Relaxed structures: Ta4CuTe4Se4

In Ta4CuTe4Se4, one Ta atom in 8 was replaced by Nb, Ru or W. All runs used one cell of 26 atoms, in which the atoms and the lattice relaxed.

Ta4CuTe4Se4 (I-4m2), relaxed in PBEsol (our DFT code):
{"group": "I-4m2", "cell": {"a": 7.573, "c": 10.752}, "sites": [["Cu", "2a", 0, 0, 0], ["Se", "8i", 0, 0.2657, 0.6322], ["Ta", "8i", 0, 0.1992, 0.4007], ["Te", "8i", 0, 0.2672, 0.1345]]}

Ta4CuTe4Se4 (I-4m2), relaxed in optPBE-vdW (VASP):
{"group": "I-4m2", "cell": {"a": 7.728, "c": 10.973}, "sites": [["Cu", "2a", 0, 0, 0], ["Se", "8i", 0, 0.2638, 0.6313], ["Ta", "8i", 0, 0.1987, 0.4009], ["Te", "8i", 0, 0.2677, 0.1348]]}

Ta4CuTe4Se4 (I-4m2), relaxed in HSE06 (our DFT code):
{"group": "I-4m2", "cell": {"a": 7.646, "c": 10.86}, "sites": [["Cu", "2a", 0, 0, 0], ["Se", "8i", 0, 0.262, 0.6302], ["Ta", "8i", 0, 0.1989, 0.4008], ["Te", "8i", 0, 0.2682, 0.135]]}

Nb substituting for Ta in Ta4CuTe4Se4 (I-4m2), 1 in 8, relaxed in PBEsol (our DFT code):
26
Lattice="5.3586 0.0045 5.3586 5.358 0 -5.358 0.0045 10.7502 0.0045" pbc="T T T"
Te 3.926 1.444 -3.922
Se 3.945 6.789 -3.913
Te 1.436 1.444 -1.432
Se 6.781 1.425 -1.419
Te 3.926 3.929 -1.432
Se 1.445 6.789 -1.413
Te 6.792 6.827 -1.431
Se 3.941 9.332 -1.417
Ta 4.292 1.07 -1.066
Ta 6.432 9.685 -1.059
Cu 5.353 5.383 -0.005
Ta 6.428 1.068 1.07
Ta 9.632 4.312 1.067
Ta 1.071 6.463 1.071
Ta 4.299 9.685 1.074
Se 3.939 1.425 1.423
Te 6.784 3.935 1.426
Se 1.414 3.965 1.414
Te 3.927 6.827 1.434
Te 1.436 9.315 1.436
Se 6.788 9.329 1.43
Se 3.944 3.933 3.944
Te 3.927 9.309 3.927
Ta 6.425 4.312 4.274
Nb 4.304 6.434 4.304
Cu 5.352 0.007 5.352

Nb substituting for Ta in Ta4CuTe4Se4 (I-4m2), 1 in 8, relaxed in optPBE-vdW (VASP):
26
Lattice="5.467 0.002 5.467 5.4659 0 -5.4659 0.002 10.9763 0.002" pbc="T T T"
Te 4.001 1.478 -4.001
Se 4.035 6.918 -3.999
Te 1.465 1.478 -1.465
Te 4.002 4.008 -1.464
Te 6.931 6.974 -1.463
Se 6.907 1.442 -1.441
Se 1.466 6.918 -1.431
Se 4.029 9.541 -1.437
Ta 4.38 1.091 -1.086
Ta 6.558 9.89 -1.079
Cu 5.46 5.496 -0.006
Ta 6.552 1.084 1.086
Ta 9.827 4.402 1.084
Ta 1.089 6.6 1.089
Ta 4.387 9.89 1.092
Se 4.025 1.442 1.441
Se 1.432 4.062 1.432
Se 6.913 9.533 1.447
Te 6.922 4.011 1.456
Te 4.003 6.974 1.465
Te 1.465 9.507 1.465
Se 4.032 4.024 4.032
Te 4.003 9.499 4.003
Ta 6.55 4.402 4.361
Nb 4.397 6.561 4.397
Cu 5.462 0.005 5.462

Nb substituting for Ta in Ta4CuTe4Se4 (I-4m2), 1 in 8, relaxed in r2SCAN (our DFT code):
26
Lattice="5.4264 -0.0007 5.4264 5.4249 0 -5.4249 -0.0007 10.8774 -0.0007" pbc="T T T"
Se 4.016 6.846 -3.974
Se 6.843 1.42 -1.422
Te 3.975 3.98 -1.45
Se 1.451 6.846 -1.409
Te 6.871 6.902 -1.448
Se 4.009 9.464 -1.416
Ta 4.345 1.086 -1.08
Ta 6.512 9.798 -1.074
Cu 5.416 5.448 -0.009
Ta 6.502 1.071 1.077
Ta 9.744 4.357 1.076
Ta 1.082 6.549 1.082
Ta 4.351 9.798 1.087
Se 4.003 1.42 1.418
Se 1.406 4.036 1.406
Te 6.861 3.981 1.436
Te 3.977 6.902 1.446
Te 1.447 9.433 1.447
Se 6.848 9.45 1.424
Te 9.4 1.454 1.451
Te 6.876 1.454 3.975
Se 4.012 3.984 4.012
Te 3.976 9.424 3.976
Ta 6.5 4.357 4.319
Nb 4.365 6.495 4.365
Cu 5.422 0.005 5.422

Nb substituting for Ta in Ta4CuTe4Se4 (I-4m2), 1 in 8, relaxed in HSE06 (our DFT code):
26
Lattice="5.4124 -0.0028 5.4124 5.4098 0 -5.4098 -0.0028 10.8485 -0.0028" pbc="T T T"
Se 4.004 6.829 -3.964
Te 3.954 3.963 -1.456
Te 6.87 6.891 -1.452
Se 6.824 1.415 -1.418
Se 1.446 6.829 -1.405
Se 3.997 9.437 -1.413
Ta 4.332 1.081 -1.077
Ta 6.491 9.772 -1.071
Cu 5.398 5.435 -0.012
Ta 6.484 1.067 1.074
Ta 9.709 4.345 1.073
Ta 1.076 6.536 1.076
Ta 4.339 9.772 1.081
Se 3.992 1.415 1.415
Se 1.399 4.026 1.399
Te 6.846 3.963 1.436
Te 1.45 9.401 1.45
Se 6.828 9.424 1.418
Te 9.365 1.457 1.456
Te 3.958 6.891 1.46
Te 6.866 1.457 3.955
Se 4.003 3.971 4.003
Te 3.958 9.376 3.958
Ta 6.483 4.345 4.3
Nb 4.36 6.468 4.36
Cu 5.407 0.004 5.407

Ru substituting for Ta in Ta4CuTe4Se4 (I-4m2), 1 in 8, relaxed in PBEsol (our DFT code):
26
Lattice="5.3231 0.0271 5.3231 5.3557 0 -5.3557 0.0273 10.6345 0.0273" pbc="T T T"
Te 3.932 1.44 -3.916
Te 1.44 1.44 -1.423
Se 6.771 1.396 -1.434
Te 3.926 3.918 -1.429
Te 6.901 6.692 -1.416
Se 3.959 9.194 -1.397
Ta 4.283 1.059 -1.073
Ta 6.443 9.542 -1.039
Cu 5.334 5.375 -0.022
Ta 9.56 4.329 1.026
Ta 6.411 1.059 1.056
Ta 1.073 6.458 1.073
Ta 4.317 9.542 1.087
Se 3.922 1.396 1.416
Se 1.389 3.919 1.389
Te 6.754 3.945 1.399
Se 9.29 6.79 1.371
Te 1.446 9.248 1.446
Te 3.94 6.692 1.546
Se 6.81 9.217 1.455
Se 3.92 3.96 3.92
Se 6.727 6.79 3.934
Te 3.933 9.133 3.933
Ta 6.381 4.329 4.204
Ru 4.25 6.431 4.25
Cu 5.293 0.03 5.293

Ru substituting for Ta in Ta4CuTe4Se4 (I-4m2), 1 in 8, relaxed in optPBE-vdW (VASP):
26
Lattice="5.4348 0.0318 5.4348 5.4649 0 -5.4649 0.0319 10.8631 0.0319" pbc="T T T"
Te 4.009 1.47 -3.991
Se 4.067 6.885 -4.027
Te 1.474 1.47 -1.456
Te 4.005 3.994 -1.46
Se 6.902 1.423 -1.449
Te 7.038 6.85 -1.44
Se 1.438 6.885 -1.398
Se 4.059 9.402 -1.406
Ta 4.376 1.077 -1.089
Ta 6.58 9.76 -1.053
Cu 5.441 5.486 -0.024
Ta 9.754 4.422 1.048
Ta 6.541 1.079 1.077
Ta 1.099 6.605 1.099
Ta 4.412 9.76 1.115
Se 4.016 1.423 1.437
Se 1.407 4.025 1.407
Te 6.899 4.029 1.434
Te 1.482 9.44 1.482
Se 6.941 9.426 1.476
Te 4.025 6.85 1.573
Se 4.017 4.05 4.017
Te 4.017 9.337 4.017
Ta 6.513 4.422 4.289
Ru 4.334 6.579 4.334
Cu 5.406 0.037 5.406

Ru substituting for Ta in Ta4CuTe4Se4 (I-4m2), 1 in 8, relaxed in r2SCAN (our DFT code):
26
Lattice="5.3889 0.0272 5.3889 5.4165 0 -5.4165 0.0273 10.782 0.0273" pbc="T T T"
Te 3.98 1.45 -3.964
Se 4.04 6.819 -4.002
Se 6.833 1.399 -1.427
Te 1.453 1.45 -1.437
Te 3.976 3.967 -1.441
Se 1.415 6.819 -1.376
Te 6.975 6.793 -1.418
Se 4.028 9.341 -1.388
Ta 4.336 1.07 -1.081
Ta 6.521 9.682 -1.049
Cu 5.392 5.445 -0.024
Ta 9.656 4.377 1.039
Ta 6.486 1.068 1.07
Ta 1.097 6.578 1.097
Ta 4.368 9.682 1.104
Se 3.989 1.399 1.417
Se 1.382 4.018 1.382
Te 6.827 3.998 1.411
Te 1.457 9.382 1.457
Se 6.869 9.362 1.452
Te 3.999 6.793 1.559
Se 3.987 4.029 3.987
Te 3.986 9.261 3.986
Ta 6.456 4.377 4.24
Ru 4.295 6.526 4.295
Cu 5.356 0.031 5.356

W substituting for Ta in Ta4CuTe4Se4 (I-4m2), 1 in 8, relaxed in PBEsol (our DFT code):
26
Lattice="5.3195 0.0631 5.3195 5.3667 0 -5.3667 0.0631 10.7115 0.0631" pbc="T T T"
Se 3.999 6.785 -3.875
Se 6.772 1.424 -1.45
Te 3.934 3.949 -1.432
Se 1.492 6.785 -1.368
Te 6.902 6.787 -1.396
Se 4.008 9.301 -1.358
Ta 4.285 1.091 -1.082
Ta 6.499 9.646 -1.011
Cu 5.326 5.441 -0.041
Ta 6.407 1.076 1.04
Ta 9.552 4.378 1.023
Ta 1.11 6.557 1.11
Ta 4.356 9.646 1.132
Se 3.917 1.424 1.405
Te 9.252 1.518 1.385
Se 1.387 4.008 1.387
Te 6.734 3.959 1.367
Te 3.97 6.787 1.535
Te 1.48 9.347 1.48
Se 6.846 9.306 1.479
Te 6.752 1.518 3.886
Se 3.915 3.971 3.915
Te 3.978 9.231 3.978
Ta 6.389 4.378 4.185
W 4.361 6.408 4.361
Cu 5.283 0.086 5.283

W substituting for Ta in Ta4CuTe4Se4 (I-4m2), 1 in 8, relaxed in optPBE-vdW (VASP):
26
Lattice="5.4285 0.0677 5.4285 5.4779 0 -5.4779 0.0678 10.9241 0.0678" pbc="T T T"
Se 4.098 6.91 -3.954
Se 6.902 1.445 -1.465
Te 4.011 4.023 -1.466
Se 1.524 6.91 -1.38
Te 7.047 6.926 -1.424
Se 4.103 9.492 -1.374
Ta 4.376 1.105 -1.102
Ta 6.63 9.841 -1.024
Cu 5.428 5.552 -0.05
Ta 9.74 4.474 1.041
Ta 6.538 1.099 1.061
Ta 1.134 6.699 1.134
Ta 4.454 9.841 1.152
Se 4.013 1.445 1.424
Te 9.441 1.551 1.418
Te 6.874 4.047 1.397
Se 1.399 4.1 1.399
Te 1.515 9.529 1.515
Se 6.982 9.506 1.504
Te 4.054 6.926 1.569
Te 6.896 1.551 3.963
Se 4.011 4.051 4.011
Te 4.059 9.414 4.059
Ta 6.519 4.474 4.262
W 4.463 6.529 4.463
Cu 5.388 0.092 5.388

W substituting for Ta in Ta4CuTe4Se4 (I-4m2), 1 in 8, relaxed in r2SCAN (our DFT code):
26
Lattice="5.3886 0.0604 5.3886 5.4307 0 -5.4307 0.0604 10.8379 0.0604" pbc="T T T"
Se 4.071 6.845 -3.922
Se 6.838 1.415 -1.441
Te 3.984 3.994 -1.447
Se 1.508 6.845 -1.36
Te 6.987 6.858 -1.405
Se 4.076 9.425 -1.355
Ta 4.339 1.098 -1.091
Ta 6.576 9.754 -1.018
Cu 5.379 5.509 -0.052
Ta 9.632 4.434 1.038
Ta 6.486 1.082 1.056
Ta 1.123 6.677 1.123
Ta 4.413 9.754 1.146
Se 3.99 1.415 1.407
Te 9.372 1.525 1.409
Te 6.799 4.014 1.368
Se 1.362 4.087 1.362
Se 6.912 9.432 1.481
Te 1.492 9.472 1.492
Te 4.025 6.858 1.556
Te 6.84 1.525 3.941
Se 3.992 4.011 3.992
Te 4.033 9.336 4.033
Ta 6.468 4.434 4.202
W 4.435 6.462 4.435
Cu 5.348 0.088 5.348

W substituting for Ta in Ta4CuTe4Se4 (I-4m2), 1 in 8, relaxed in HSE06 (our DFT code):
26
Lattice="5.3744 0.0633 5.3744 5.4142 0 -5.4142 0.0632 10.8192 0.0632" pbc="T T T"
Se 4.061 6.832 -3.903
Se 6.824 1.406 -1.433
Te 3.967 3.973 -1.447
Se 1.512 6.832 -1.353
Te 6.986 6.851 -1.403
Se 4.071 9.406 -1.344
Ta 4.332 1.09 -1.082
Ta 6.565 9.733 -1.009
Cu 5.352 5.513 -0.062
Ta 9.583 4.433 1.041
Ta 6.47 1.078 1.056
Ta 1.122 6.691 1.122
Ta 4.405 9.733 1.151
Se 3.981 1.406 1.41
Te 9.339 1.538 1.421
Te 6.769 3.995 1.355
Se 1.35 4.084 1.35
Se 6.898 9.414 1.484
Te 1.5 9.465 1.5
Te 4.011 6.851 1.572
Te 6.835 1.538 3.925
Se 3.987 4.005 3.987
Te 4.023 9.303 4.023
Ta 6.455 4.433 4.169
W 4.428 6.453 4.428
Cu 5.327 0.098 5.327
